Relaxed point defects in Zn2NaAlTe4 (I-4)

Each is one defect in a periodic cell, named by the atoms that it adds and removes. Nearby atoms may have rearranged, and its site needn't be the most stable one. Unless it was free, the lattice is the bulk crystal's, which may come from another functional.

One Te vacancy (Al6Na6Te23Zn12, charge +2), relaxed in r2SCAN:
47
Lattice="3.1437 -9.431 -6.3112 3.1437 9.431 -6.3112 9.431 -3.1437 6.3112" pbc="T T T"
Zn 6.268 0.006 -12.58
Zn 9.311 0.069 -9.512
Na 6.316 3.213 -9.229
Te 7.924 -1.63 -7.919
Te 4.538 1.312 -7.906
Te 4.669 -4.763 -7.821
Al 5.805 -0.653 -6.859
Al 6.203 -6.226 -6.232
Zn 9.445 -3.173 -6.223
Al 12.581 -0.055 -6.241
Te 5.286 4.202 -5.042
Te 4.729 -7.869 -4.777
Te 14.036 -4.664 -4.807
Te 7.769 -4.65 -4.776
Te 4.743 -1.758 -4.828
Te 11.039 -1.63 -4.76
Na 9.187 0.447 -3.594
Na 3.317 5.954 -3.567
Zn 12.433 -3.274 -3.253
Zn 6.439 -3.038 -3.193
Na 3.095 -0.033 -3.101
Na 9.224 -6.561 -3.037
Zn 5.954 3.494 -2.642
Te 7.898 -1.492 -1.591
Te 11.099 -10.866 -1.454
Te 10.974 -4.653 -1.541
Te 4.99 -4.451 -1.478
Te 11.072 1.647 -1.543
Te 7.861 4.64 -1.394
Te 1.519 -1.773 -1.334
Te 4.715 1.685 -1.346
Te 7.487 -8.116 -1.173
Zn 6.917 -5.746 -0.302
Zn 12.443 -6.367 -0.055
Al 9.545 -2.978 -0.075
Zn 12.543 -0.052 -0.035
Zn 6.392 0.022 0.032
Al 9.484 3.087 0.042
Al 3.306 -3.1 0.082
Te 10.884 -7.834 1.528
Te 4.621 -1.363 1.544
Te 10.937 -1.418 1.514
Te 8.011 1.504 1.539
Te 8.233 -4.606 1.568
Na 6.286 -3.112 3.134
Zn 9.534 -6.321 3.22
Zn 9.455 0.031 3.205

One Te vacancy (Al6Na6Te23Zn12, charge -2), relaxed in r2SCAN:
47
Lattice="3.1437 -9.431 -6.3112 3.1437 9.431 -6.3112 9.431 -3.1437 6.3112" pbc="T T T"
Zn 6.278 -0.016 -12.458
Na 6.592 -3.567 -9.546
Zn 9.398 -0.079 -9.29
Na 6.3 3.296 -9.295
Te 4.543 1.372 -7.922
Te 4.643 -4.87 -7.701
Te 7.83 -1.543 -7.722
Zn 9.456 -3.215 -6.296
Al 12.533 -0.045 -6.256
Al 6.272 -6.371 -6.175
Al 6.217 0.102 -6.202
Zn 9.229 3.421 -5.71
Zn 7.144 2.286 -5.316
Te 5.194 4.231 -5.072
Te 4.734 -1.628 -4.809
Te 14.095 -4.773 -4.694
Te 7.681 -4.6 -4.742
Te 11.057 -1.667 -4.746
Te 4.798 -7.968 -4.636
Na 9.131 0.591 -3.878
Zn 12.512 -3.251 -3.198
Zn 6.347 -2.949 -3.164
Na 9.245 -6.425 -3.041
Na 3.147 0.114 -3.012
Na 9.333 6.204 -2.941
Te 7.882 -1.417 -1.591
Te 10.959 1.718 -1.602
Te 11.007 -4.617 -1.485
Te 4.972 -4.402 -1.457
Te 11.111 -10.906 -1.379
Te 1.464 -1.685 -1.376
Te 7.673 4.439 -1.387
Te 4.814 1.794 -1.344
Te 7.626 -8.044 -1.223
Zn 12.577 0.055 -0.2
Al 9.48 -2.955 -0.076
Zn 12.539 -6.294 0.032
Al 3.199 -3.144 -0.005
Zn 6.217 0.049 0.042
Al 9.396 3.178 0.045
Te 10.953 -1.371 1.445
Te 10.819 -7.756 1.524
Te 8.118 -4.536 1.541
Te 4.576 -1.504 1.582
Te 7.996 1.475 1.584
Zn 9.408 -6.206 3.188
Zn 9.452 0 3.216

One Te vacancy (Al6Na6Te23Zn12, charge +1, atomic moments summing to 0.4 μB), relaxed in r2SCAN:
47
Lattice="3.1437 -9.431 -6.3112 3.1437 9.431 -6.3112 9.431 -3.1437 6.3112" pbc="T T T"
Zn 6.272 0.01 -12.568
Zn 9.304 -0.017 -9.49
Na 6.315 3.19 -9.236
Te 7.975 -1.714 -7.955
Te 4.672 -4.77 -7.78
Te 4.559 1.367 -7.841
Al 5.464 -1.081 -7.242
Zn 9.439 -3.142 -6.252
Al 6.229 -6.238 -6.218
Al 12.559 -0.048 -6.206
Te 5.272 4.235 -5.039
Te 4.764 -7.895 -4.763
Te 7.797 -4.666 -4.767
Te 14.018 -4.624 -4.798
Te 4.784 -1.738 -4.781
Te 11.023 -1.633 -4.741
Na 9.127 0.434 -3.648
Na 3.297 5.959 -3.565
Zn 12.483 -3.161 -3.172
Zn 6.42 -3.059 -3.203
Na 3.103 -0.025 -3.134
Zn 12.677 3.119 -3.075
Na 9.258 -6.537 -2.985
Zn 5.954 3.545 -2.651
Te 7.905 -1.507 -1.593
Te 11.031 1.672 -1.558
Te 11.021 -4.635 -1.5
Te 4.996 -4.475 -1.464
Te 11.094 -10.842 -1.432
Te 4.731 1.698 -1.374
Te 7.872 4.656 -1.388
Te 1.532 -1.759 -1.331
Te 7.482 -8.117 -1.171
Zn 6.932 -5.75 -0.286
Al 9.565 -2.964 -0.068
Zn 12.53 -0.055 -0.118
Zn 6.415 0.042 0.006
Al 9.484 3.12 0.048
Zn 12.51 -6.323 0.056
Al 3.32 -3.1 0.091
Te 10.875 -7.828 1.546
Te 4.662 -1.351 1.516
Te 10.934 -1.375 1.517
Te 8.009 1.528 1.545
Te 8.244 -4.589 1.577
Na 6.3 -3.096 3.145
Zn 9.449 0.052 3.219

One Te vacancy (Al6Na6Te23Zn12, charge -1, atomic moments summing to 0.5 μB), relaxed in r2SCAN:
47
Lattice="3.1437 -9.431 -6.3112 3.1437 9.431 -6.3112 9.431 -3.1437 6.3112" pbc="T T T"
Zn 6.266 -0.008 -12.473
Na 6.604 -3.503 -9.51
Zn 9.366 -0.06 -9.362
Na 6.242 3.277 -9.325
Te 4.561 1.38 -7.85
Te 4.647 -4.847 -7.702
Te 7.906 -1.515 -7.685
Zn 3.133 -3.129 -6.277
Al 6.236 0.027 -6.271
Al 6.278 -6.356 -6.194
Zn 9.525 -3.229 -6.238
Al 12.554 -0.02 -6.21
Zn 9.416 3.258 -6.14
Zn 7.105 2.364 -5.47
Te 5.166 4.257 -5.038
Te 4.782 -1.61 -4.773
Te 4.783 -7.943 -4.659
Te 14.103 -4.749 -4.681
Te 7.699 -4.6 -4.748
Te 11.067 -1.618 -4.694
Na 9.023 0.511 -3.717
Zn 12.531 -3.236 -3.178
Zn 6.381 -2.988 -3.157
Na 9.326 -6.363 -3.067
Zn 12.508 3.205 -3.107
Na 3.167 0.117 -2.98
Na 9.332 6.23 -2.938
Te 10.953 1.691 -1.564
Te 4.913 -4.443 -1.474
Te 7.843 -1.471 -1.54
Te 11.093 -10.877 -1.37
Te 11.036 -4.588 -1.445
Te 1.443 -1.687 -1.395
Te 4.84 1.823 -1.35
Te 7.689 4.45 -1.378
Te 7.665 -8.024 -1.298
Zn 12.528 0.032 -0.121
Al 3.161 -3.132 0.007
Al 9.437 -3.003 -0.032
Zn 6.2 0.068 0.049
Al 9.405 3.184 0.064
Te 10.82 -7.709 1.527
Te 8.008 -4.637 1.519
Te 10.909 -1.425 1.496
Te 4.565 -1.499 1.572
Te 8.001 1.471 1.577
Zn 9.444 0.018 3.228

One Na vacancy (Al6Na5Te24Zn12, charge -1), relaxed in r2SCAN:
47
Lattice="3.1437 -9.431 -6.3112 3.1437 9.431 -6.3112 9.431 -3.1437 6.3112" pbc="T T T"
Na 6.297 -3.149 -9.451
Te 4.814 1.601 -7.959
Te 4.621 -4.855 -7.773
Te 7.968 -1.415 -7.788
Al 6.26 0.053 -6.369
Zn 3.231 3.098 -6.398
Al 6.241 -6.312 -6.253
Zn 9.438 -3.128 -6.306
Zn 3.209 -9.349 -6.234
Zn 3.105 -3.202 -6.232
Te 4.856 -1.644 -4.87
Te 7.717 -4.613 -4.837
Te 14.024 -4.606 -4.832
Te 11.162 -1.664 -4.823
Te 7.722 1.672 -4.841
Te 4.855 4.621 -4.849
Te 4.723 -7.781 -4.665
Zn 6.244 -9.362 -3.191
Na 3.126 -0.014 -3.166
Zn 6.276 3.139 -3.16
Na 9.454 -6.256 -3.137
Zn 6.197 -3.21 -3.149
Zn 12.663 -3.075 -3.11
Na 9.388 -0.036 -3.132
Te 4.627 -4.725 -1.648
Te 11.1 -10.872 -1.477
Te 7.792 -7.992 -1.458
Te 11.16 -4.557 -1.453
Te 7.705 -1.772 -1.465
Te 1.457 -1.692 -1.451
Te 4.779 1.707 -1.453
Te 11.104 1.694 -1.492
Te 7.771 4.579 -1.478
Zn 6.221 -6.238 -0.094
Al 3.164 -3.181 -0.07
Al 9.44 -3.158 -0.007
Zn 6.281 -0.003 -0.002
Al 9.459 3.149 -0.006
Al 9.485 -9.391 0.051
Te 8.024 -4.868 1.434
Te 4.536 -1.46 1.447
Te 10.888 -1.464 1.43
Te 8.005 1.479 1.467
Te 11.023 -7.923 1.637
Zn 9.498 -6.35 3.117
Na 6.299 -3.151 3.1
Zn 9.448 -0.006 3.152

One Zn vacancy (Al6Na6Te24Zn11, charge -2), relaxed in r2SCAN:
47
Lattice="3.1437 -9.431 -6.3112 3.1437 9.431 -6.3112 9.431 -3.1437 6.3112" pbc="T T T"
Na 6.247 -3.019 -9.654
Na 6.338 2.967 -9.574
Te 7.95 -1.384 -7.872
Te 4.708 -4.76 -7.824
Te 4.566 1.402 -7.815
Zn 9.469 -3.061 -6.385
Al 6.279 0.003 -6.354
Al 6.324 -6.258 -6.289
Zn 3.181 -3.169 -6.288
Te 4.943 -7.987 -4.993
Te 13.898 -4.567 -4.957
Te 7.787 -4.537 -4.886
Te 11.122 -1.599 -4.864
Te 7.725 1.656 -4.863
Te 4.852 -1.625 -4.805
Te 4.849 4.562 -4.846
Zn 6.318 -9.324 -3.258
Na 9.441 -6.249 -3.176
Zn 6.292 -3.169 -3.17
Zn 12.513 -3.236 -3.225
Zn 6.275 3.111 -3.164
Na 9.382 -0.031 -3.136
Zn 12.686 3.118 -3.053
Na 3.014 -0.095 -3.042
Te 7.78 -7.955 -1.481
Te 4.818 -4.673 -1.529
Te 4.806 1.68 -1.5
Te 11.045 1.674 -1.461
Te 7.747 4.578 -1.526
Te 11.074 -4.583 -1.411
Te 7.746 -1.758 -1.44
Te 11.209 -10.793 -1.322
Te 1.43 -1.776 -1.311
Al 9.477 -9.395 -0.056
Al 3.147 -3.208 -0.065
Zn 6.328 -6.275 0.002
Zn 6.213 -0.061 0.021
Zn 12.531 -0.027 0.004
Al 9.374 3.142 0.045
Al 9.414 -3.163 0.079
Te 10.896 -7.765 1.512
Te 4.607 -1.594 1.515
Te 10.83 -1.468 1.543
Te 7.927 1.435 1.456
Te 8.004 -4.839 1.56
Zn 9.349 0.051 3.238
Na 6.435 -3.061 3.328

One Zn vacancy (Al6Na6Te24Zn11, charge -1, atomic moments summing to 0.6 μB), relaxed in r2SCAN:
47
Lattice="3.1437 -9.431 -6.3112 3.1437 9.431 -6.3112 9.431 -3.1437 6.3112" pbc="T T T"
Na 6.173 -2.959 -9.713
Te 7.923 -1.406 -7.875
Te 4.724 -4.744 -7.821
Te 4.6 1.431 -7.821
Zn 9.432 -3.098 -6.399
Al 6.344 -6.252 -6.307
Zn 3.184 -3.17 -6.274
Al 6.275 -0.002 -6.342
Al 6.285 6.215 -6.325
Te 4.979 -8.089 -5.084
Te 13.869 -4.437 -5.097
Te 7.765 -4.546 -4.86
Te 11.146 -1.665 -4.88
Te 7.728 1.647 -4.859
Te 4.846 -1.626 -4.797
Te 4.819 4.571 -4.821
Na 3.258 -6.509 -3.324
Zn 6.312 -9.335 -3.199
Na 9.428 -6.252 -3.169
Na 9.399 -0.063 -3.155
Zn 6.271 3.1 -3.18
Zn 6.275 -3.161 -3.15
Zn 12.555 -3.241 -3.148
Na 3.041 -0.069 -3.044
Zn 12.633 3.116 -3.043
Te 7.771 -7.949 -1.452
Te 4.786 -4.671 -1.525
Te 4.828 1.68 -1.487
Te 11.032 1.666 -1.457
Te 7.736 4.576 -1.545
Te 11.082 -4.603 -1.408
Te 7.749 -1.755 -1.434
Te 11.21 -10.759 -1.32
Te 1.439 -1.777 -1.323
Al 9.475 -9.378 -0.014
Zn 6.301 -6.263 0.015
Zn 6.24 -0.056 0.028
Zn 12.529 -0.028 0.006
Al 9.348 3.134 0.017
Al 9.418 -3.162 0.076
Te 4.607 -1.572 1.525
Te 10.843 -1.474 1.538
Te 7.945 1.446 1.482
Te 10.906 -7.766 1.552
Te 7.997 -4.836 1.553
Zn 9.4 0.06 3.237
Na 6.438 -3.053 3.331

One Al vacancy (Al5Na6Te24Zn12, charge -3), relaxed in r2SCAN:
47
Lattice="3.1437 -9.431 -6.3112 3.1437 9.431 -6.3112 9.431 -3.1437 6.3112" pbc="T T T"
Zn 6.293 -0.014 -12.558
Zn 9.467 -0.155 -9.401
Na 6.251 3.014 -9.359
Na 6.339 -3.068 -9.31
Te 4.587 -4.895 -7.781
Te 7.987 -1.351 -7.71
Te 4.6 1.392 -7.651
Zn 9.363 -3.098 -6.451
Al 6.296 -6.332 -6.343
Al 12.527 -0.006 -6.273
Zn 9.399 3.091 -6.151
Zn 3.158 -3.127 -6.147
Te 4.929 -1.709 -4.974
Te 7.631 1.682 -4.953
Te 7.706 -4.666 -4.873
Te 4.9 -7.989 -4.808
Te 13.998 -4.593 -4.752
Te 11.087 -1.682 -4.84
Te 4.819 4.703 -4.816
Zn 6.097 -3.18 -3.256
Na 3.237 -0.089 -3.314
Na 9.35 0.117 -3.262
Zn 6.437 3.159 -3.263
Na 9.437 -6.265 -3.175
Na 9.385 6.28 -3.151
Zn 12.567 -2.943 -3.049
Te 7.773 -1.745 -1.575
Te 4.823 1.714 -1.569
Te 7.805 -7.973 -1.468
Te 11.088 -4.594 -1.462
Te 1.5 -1.661 -1.492
Te 11.066 1.747 -1.481
Te 11.07 -10.893 -1.435
Te 4.811 -4.614 -1.443
Te 7.778 4.571 -1.428
Zn 6.328 0.002 -0.13
Zn 12.638 0.014 -0.133
Al 3.147 -3.152 -0.012
Al 9.443 -3.119 -0.036
Al 9.459 3.184 0.04
Te 4.637 -1.455 1.395
Te 10.861 -7.824 1.536
Te 8.029 -4.77 1.485
Te 10.862 -1.454 1.459
Te 8.001 1.461 1.457
Zn 9.441 -6.27 3.163
Zn 9.424 -0.047 3.164

One Al vacancy (Al5Na6Te24Zn12, charge -2, atomic moments summing to 0.6 μB), relaxed in r2SCAN:
47
Lattice="3.1437 -9.431 -6.3112 3.1437 9.431 -6.3112 9.431 -3.1437 6.3112" pbc="T T T"
Zn 6.3 -0.011 -12.565
Zn 9.491 -0.103 -9.392
Na 6.283 3.022 -9.353
Na 6.279 -3.103 -9.345
Te 4.581 -4.911 -7.778
Te 8.016 -1.435 -7.766
Te 4.573 1.43 -7.668
Zn 9.411 -3.108 -6.385
Al 6.295 -6.335 -6.344
Al 12.541 -0.01 -6.252
Zn 3.163 -3.151 -6.167
Zn 9.416 3.134 -6.174
Te 5.027 -1.718 -5.099
Te 7.541 1.736 -5.077
Te 7.694 -4.643 -4.874
Te 4.904 -7.99 -4.805
Te 13.987 -4.579 -4.762
Te 11.069 -1.65 -4.785
Te 4.835 4.68 -4.812
Na 3.289 -0.148 -3.374
Na 9.263 0.205 -3.303
Na 9.42 -6.275 -3.181
Zn 6.12 -3.115 -3.231
Zn 6.424 3.129 -3.214
Na 9.4 6.273 -3.148
Zn 12.549 -2.995 -3.035
Te 7.79 -1.714 -1.569
Te 4.811 1.689 -1.573
Te 4.817 -4.573 -1.457
Te 11.084 -4.616 -1.455
Te 1.515 -1.654 -1.495
Te 11.058 1.735 -1.48
Te 11.064 -10.899 -1.425
Te 7.805 -7.967 -1.436
Te 7.782 4.565 -1.425
Zn 6.324 -0.001 -0.106
Zn 12.583 0.009 -0.069
Al 3.149 -3.135 -0.004
Al 9.445 -3.125 -0.034
Al 9.456 3.17 0.053
Te 4.637 -1.455 1.421
Te 8.037 -4.775 1.494
Te 10.862 -1.478 1.487
Te 7.998 1.452 1.468
Te 10.878 -7.823 1.555
Zn 9.456 -6.275 3.178
Zn 9.41 -0.055 3.174

One interstitial Te atom (Al6Na6Te25Zn12, charge -2), loosely relaxed in r2SCAN:
49
Lattice="3.1437 -9.431 -6.3112 3.1437 9.431 -6.3112 9.431 -3.1437 6.3112" pbc="T T T"
Na 6.274 2.727 -9.67
Na 6.394 -3.211 -9.359
Te 4.619 -4.927 -7.778
Te 7.916 -1.366 -7.675
Te 4.497 1.379 -7.742
Al 5.906 5.963 -6.501
Al 6.413 -6.157 -6.267
Zn 9.476 -3.06 -6.279
Zn 9.235 3.112 -6.292
Al 6.192 0.002 -6.232
Al 12.645 -0.038 -6.182
Zn 3.541 -9.374 -6.1
Te 4.481 4.379 -4.952
Te 5.336 -8.015 -4.751
Te 14.349 -4.505 -4.784
Te 4.731 -1.659 -4.78
Te 7.811 -4.532 -4.728
Te 11.178 -1.69 -4.707
Te 7.597 1.689 -4.743
Na 9.386 -6.614 -3.239
Zn 12.628 -3.285 -3.166
Zn 6.239 3.341 -3.203
Zn 6.656 -9.692 -3.112
Zn 6.169 -3.156 -3.115
Na 9.281 -0.095 -3.123
Na 3.17 0.222 -3.09
Te 11.08 1.774 -1.709
Te 4.63 -4.779 -1.628
Te 11.016 -4.699 -1.56
Te 1.456 -1.682 -1.608
Te 7.847 4.86 -1.614
Te 7.576 -1.709 -1.381
Te 4.971 1.858 -1.421
Te 7.688 -8.041 -1.2
Te 11.316 -10.971 -1.084
Al 9.799 3.614 -0.296
Zn 12.591 -6.321 -0.054
Al 9.316 -3.219 -0.101
Zn 12.218 -0.126 -0.072
Zn 6.828 0.618 0.06
Te 8.595 2.155 1.322
Te 7.916 -4.885 1.376
Te 10.989 -7.787 1.53
Te 10.6 -1.548 1.469
Te 4.051 -2.286 1.573
Te 6.423 -0.149 2.449
Zn 9.459 -6.264 2.998
Na 6.581 -2.973 3.102
Zn 9.011 0.005 3.083

One interstitial Te atom (Al6Na6Te25Zn12, charge -1, atomic moments summing to 0.6 μB), loosely relaxed in r2SCAN:
49
Lattice="3.1437 -9.431 -6.3112 3.1437 9.431 -6.3112 9.431 -3.1437 6.3112" pbc="T T T"
Na 6.667 -3.089 -9.429
Na 6.356 3.008 -9.427
Te 4.791 -4.781 -7.818
Te 4.588 1.313 -7.819
Te 7.946 -1.265 -7.513
Zn 3.185 -3.156 -6.379
Al 5.955 5.99 -6.422
Al 6.415 -6.184 -6.259
Zn 9.503 -3.07 -6.243
Al 6.192 0.045 -6.137
Zn 9.333 3.191 -6.13
Te 4.485 4.297 -5.019
Te 5.03 -7.92 -4.842
Te 14.321 -4.583 -4.829
Te 11.323 -1.72 -4.799
Te 7.809 -4.558 -4.723
Te 4.737 -1.666 -4.749
Te 7.604 1.765 -4.696
Te 6.562 6.986 -4.172
Na 9.437 -0.053 -3.358
Na 9.338 -6.645 -3.254
Zn 12.66 -3.338 -3.188
Zn 6.234 3.391 -3.175
Zn 6.421 -9.328 -3.093
Zn 6.234 -3.114 -3.127
Na 3.203 0.155 -3.026
Te 11.108 1.691 -1.684
Te 11.032 -4.738 -1.595
Te 1.494 -1.706 -1.564
Te 7.813 -1.685 -1.539
Te 4.945 1.868 -1.455
Te 11.247 -10.833 -1.444
Te 4.788 -4.6 -1.437
Te 7.888 4.684 -1.436
Te 7.712 -7.915 -1.148
Zn 12.32 -0.243 -0.209
Zn 6.728 0.36 -0.166
Al 9.4 -3.24 -0.095
Al 9.756 3.332 -0.121
Al 9.535 -9.416 0.039
Zn 0.176 0.097 -0.006
Te 10.783 -1.622 1.433
Te 8.434 1.762 1.418
Te 11.012 -7.785 1.494
Te 7.977 -4.774 1.5
Te 5.705 -0.242 2.07
Zn 9.497 -6.288 3.04
Na 6.286 -2.971 3.062
Zn 9.538 0.056 3.13

One interstitial Zn atom (Al6Na6Te24Zn13, charge +2), relaxed in r2SCAN:
49
Lattice="3.1437 -9.431 -6.3112 3.1437 9.431 -6.3112 9.431 -3.1437 6.3112" pbc="T T T"
Na 6.298 -3.121 -9.451
Te 4.675 -4.82 -7.754
Te 7.95 -1.401 -7.787
Te 4.658 1.502 -7.806
Zn 3.132 -9.363 -6.259
Al 6.309 -6.283 -6.285
Zn 3.174 -3.148 -6.295
Zn 9.437 -3.071 -6.324
Al 6.302 0.039 -6.33
Al 12.578 -0.001 -6.295
Zn 3.386 3.164 -6.224
Te 7.791 -4.612 -4.858
Te 7.71 1.733 -4.877
Te 4.851 -7.912 -4.819
Te 11.139 -1.651 -4.822
Te 4.828 -1.586 -4.849
Te 4.939 4.682 -4.753
Te 14.039 -4.524 -4.733
Zn 6.246 -3.162 -3.357
Na 9.462 0.11 -3.286
Zn 6.261 -9.374 -3.129
Na 9.449 -6.283 -3.142
Zn 12.553 -3.063 -3.108
Zn 6.351 3.154 -3.117
Na 3.303 -6.193 -3.029
Na 3.115 -0.098 -3.009
Te 11.063 -10.9 -1.465
Te 7.801 -7.987 -1.475
Te 11.133 -4.591 -1.46
Te 4.814 1.727 -1.493
Te 4.966 -4.425 -1.423
Te 1.37 -1.776 -1.403
Te 7.826 -1.696 -1.391
Te 7.781 4.619 -1.438
Te 11.14 1.742 -1.327
Zn 9.516 -0.024 -0.232
Zn 6.328 -6.313 -0.028
Al 3.17 -3.106 0.008
Zn 6.129 0.001 0.013
Al 9.46 -3.283 0.063
Al 9.459 3.327 0.088
Te 10.959 -7.836 1.484
Te 7.986 -4.868 1.53
Te 10.895 -1.491 1.524
Te 4.54 -1.442 1.525
Te 8.064 1.457 1.474
Zn 9.57 -6.295 3.026
Na 6.269 -3.146 3.129
Zn 9.458 -0.007 3.339

One interstitial Zn atom (Al6Na6Te24Zn13, charge +1, atomic moments summing to 0.5 μB), relaxed in r2SCAN:
49
Lattice="3.1437 -9.431 -6.3112 3.1437 9.431 -6.3112 9.431 -3.1437 6.3112" pbc="T T T"
Na 6.299 -3.139 -9.446
Zn 9.413 0.021 -9.447
Te 7.953 -1.421 -7.771
Te 4.668 1.446 -7.781
Te 4.659 -4.811 -7.736
Zn 3.168 -9.367 -6.282
Al 6.313 -6.241 -6.28
Zn 3.184 -3.155 -6.275
Zn 9.447 -3.076 -6.31
Al 6.309 0.012 -6.301
Al 12.584 -0.005 -6.282
Zn 9.447 3.108 -6.329
Zn 3.352 3.134 -6.225
Te 4.879 -7.917 -4.827
Te 7.782 -4.582 -4.82
Te 14.079 -4.533 -4.771
Te 11.155 -1.66 -4.799
Te 4.842 -1.609 -4.809
Te 7.71 1.72 -4.845
Te 4.932 4.694 -4.789
Zn 6.268 -3.139 -3.253
Na 9.437 0.063 -3.237
Na 3.242 -6.258 -3.071
Na 9.43 -6.277 -3.122
Zn 12.587 -3.111 -3.117
Zn 6.346 3.208 -3.13
Na 3.147 -0.034 -3.036
Te 11.083 -10.88 -1.459
Te 7.787 -8.009 -1.465
Te 11.17 -4.637 -1.468
Te 4.796 1.802 -1.503
Te 7.792 4.662 -1.452
Te 4.899 -4.502 -1.448
Te 1.426 -1.734 -1.446
Te 7.779 -1.702 -1.381
Te 11.144 1.735 -1.357
Zn 9.468 -0.007 -0.202
Al 9.469 -3.293 0.019
Al 3.175 -3.105 -0.003
Zn 6.138 0.073 -0.001
Al 9.472 3.318 0.052
Te 10.932 -7.815 1.499
Te 7.986 -4.886 1.501
Te 10.889 -1.49 1.51
Te 4.553 -1.439 1.494
Te 8.041 1.507 1.482
Zn 9.527 -6.294 3.075
Na 6.303 -3.123 3.101
Zn 9.46 0.018 3.292

One interstitial Al atom (Al7Na6Te24Zn12, charge +3), relaxed in r2SCAN:
49
Lattice="3.1437 -9.431 -6.3112 3.1437 9.431 -6.3112 9.431 -3.1437 6.3112" pbc="T T T"
Na 6.255 -3.191 -9.428
Na 6.24 3.095 -9.419
Te 7.942 -1.391 -7.895
Te 4.494 -4.823 -7.817
Te 4.615 1.42 -7.687
Al 6.077 -6.318 -6.392
Zn 9.455 -2.856 -6.359
Al 9.389 -6.335 -6.251
Al 6.334 -0.018 -6.313
Zn 3.19 3.178 -6.283
Zn 3.178 9.377 -6.291
Al 12.543 0.026 -6.236
Te 7.765 -4.694 -5.029
Te 5.023 -1.868 -4.912
Te 4.836 4.702 -4.851
Te 4.809 -7.94 -4.824
Te 14.036 -4.605 -4.772
Te 11.132 -1.66 -4.756
Te 7.787 1.608 -4.834
Na 3.128 -0.053 -3.62
Zn 6.285 3.135 -3.404
Zn 6.309 -9.342 -3.169
Zn 12.596 -3.133 -3.093
Na 9.526 0.095 -3.077
Na 9.464 -6.217 -2.956
Zn 6.097 -3.008 -2.861
Te 4.745 1.688 -1.568
Te 7.775 -7.997 -1.452
Te 7.868 -1.719 -1.526
Te 1.594 -1.56 -1.546
Te 11.243 1.764 -1.475
Te 7.771 4.542 -1.491
Te 10.961 -10.998 -1.356
Te 4.776 -4.653 -1.415
Te 11.151 -4.531 -1.354
Al 3.132 -3.098 -0.05
Zn 6.337 -6.306 0.027
Zn 6.289 -0.264 -0.039
Al 9.636 3.176 -0.025
Zn 12.486 -6.339 0.08
Al 9.413 -3.171 0.074
Te 7.92 1.538 1.324
Te 10.705 -1.294 1.444
Te 10.858 -7.785 1.55
Te 7.99 -4.826 1.52
Te 4.534 -1.444 1.47
Na 6.257 -3.107 3.059
Zn 9.535 -6.185 3.172
Zn 9.462 -0.302 3.477

One interstitial Al atom (Al7Na6Te24Zn12, charge +2, atomic moments summing to 0.5 μB), relaxed in r2SCAN:
49
Lattice="3.1437 -9.431 -6.3112 3.1437 9.431 -6.3112 9.431 -3.1437 6.3112" pbc="T T T"
Na 6.295 -3.184 -9.418
Na 6.23 3.101 -9.422
Te 4.515 -4.808 -7.808
Te 7.952 -1.407 -7.837
Te 4.614 1.424 -7.693
Al 6.076 -6.321 -6.351
Zn 9.497 -2.9 -6.324
Al 6.325 -0.009 -6.303
Al 12.574 0.033 -6.256
Zn 3.157 3.167 -6.297
Zn 3.16 9.386 -6.294
Al 9.405 -6.309 -6.206
Te 7.731 -4.642 -4.978
Te 4.964 -1.776 -4.862
Te 7.783 1.636 -4.854
Te 4.83 4.671 -4.869
Te 4.783 -7.974 -4.813
Te 14.067 -4.589 -4.76
Te 11.174 -1.622 -4.752
Na 3.122 -0.042 -3.439
Zn 6.297 3.148 -3.358
Zn 6.292 -9.398 -3.175
Zn 12.607 -3.119 -3.102
Na 9.478 0.071 -3.101
Na 9.442 -6.233 -2.984
Zn 6.187 -3.084 -2.975
Te 7.772 -8.021 -1.471
Te 4.794 -4.642 -1.455
Te 7.843 -1.738 -1.512
Te 1.538 -1.616 -1.527
Te 4.759 1.688 -1.547
Te 11.185 1.741 -1.474
Te 7.791 4.584 -1.485
Te 11.008 -10.949 -1.399
Te 11.135 -4.534 -1.4
Al 3.122 -3.132 -0.057
Zn 6.227 -0.223 -0.079
Zn 6.331 -6.31 -0.006
Zn 12.516 -6.29 0.05
Al 9.617 3.183 0.019
Al 9.423 -3.168 0.056
Te 7.945 1.488 1.354
Te 10.878 -7.758 1.519
Te 7.996 -4.841 1.49
Te 4.519 -1.495 1.464
Te 10.763 -1.363 1.472
Na 6.3 -3.104 3.054
Zn 9.492 -6.231 3.168
Zn 9.432 -0.179 3.368

Te in place of one Na atom (Al6Na5Te25Zn12, charge +1), relaxed in r2SCAN:
48
Lattice="3.1437 -9.431 -6.3112 3.1437 9.431 -6.3112 9.431 -3.1437 6.3112" pbc="T T T"
Te 5.769 2.61 -10.086
Na 6.265 -3.155 -9.461
Zn 9.472 -0.049 -9.349
Te 4.613 -4.861 -7.763
Te 7.936 -1.462 -7.771
Te 4.51 1.339 -7.674
Zn 3.288 -3.032 -6.352
Al 6.356 -6.194 -6.315
Zn 9.45 -3.145 -6.298
Al 12.562 -0.053 -6.345
Zn 3.131 3.272 -6.252
Al 6.385 0.02 -6.245
Te 4.963 -8.093 -4.955
Te 7.738 -4.576 -4.792
Te 14.017 -4.633 -4.845
Te 11.141 -1.667 -4.818
Te 4.9 -1.615 -4.793
Te 7.762 1.721 -4.806
Te 4.876 4.649 -4.811
Na 9.404 -6.326 -3.161
Zn 12.528 -3.216 -3.195
Zn 6.253 -3.177 -3.079
Na 3.151 0.023 -3.13
Na 9.382 -0.046 -3.14
Zn 6.287 3.157 -3.13
Zn 12.524 3.189 -3.051
Te 11.095 -10.887 -1.519
Te 4.736 -4.645 -1.524
Te 11.078 -4.621 -1.473
Te 1.513 -1.731 -1.486
Te 11.056 1.695 -1.486
Te 7.776 4.612 -1.478
Te 7.75 -7.987 -1.447
Te 7.739 -1.734 -1.426
Te 4.82 1.725 -1.444
Zn 12.512 6.217 -0.094
Zn 6.262 -6.215 -0.032
Al 3.189 -3.17 -0.01
Al 9.461 -3.124 0.012
Zn 6.314 0.02 0.023
Al 9.412 3.157 -0.002
Te 10.783 -7.628 1.363
Te 8.046 -4.827 1.458
Te 10.909 -1.455 1.476
Te 4.551 -1.424 1.454
Te 8.009 1.489 1.487
Na 6.274 -3.146 3.069
Zn 9.438 -0.002 3.139
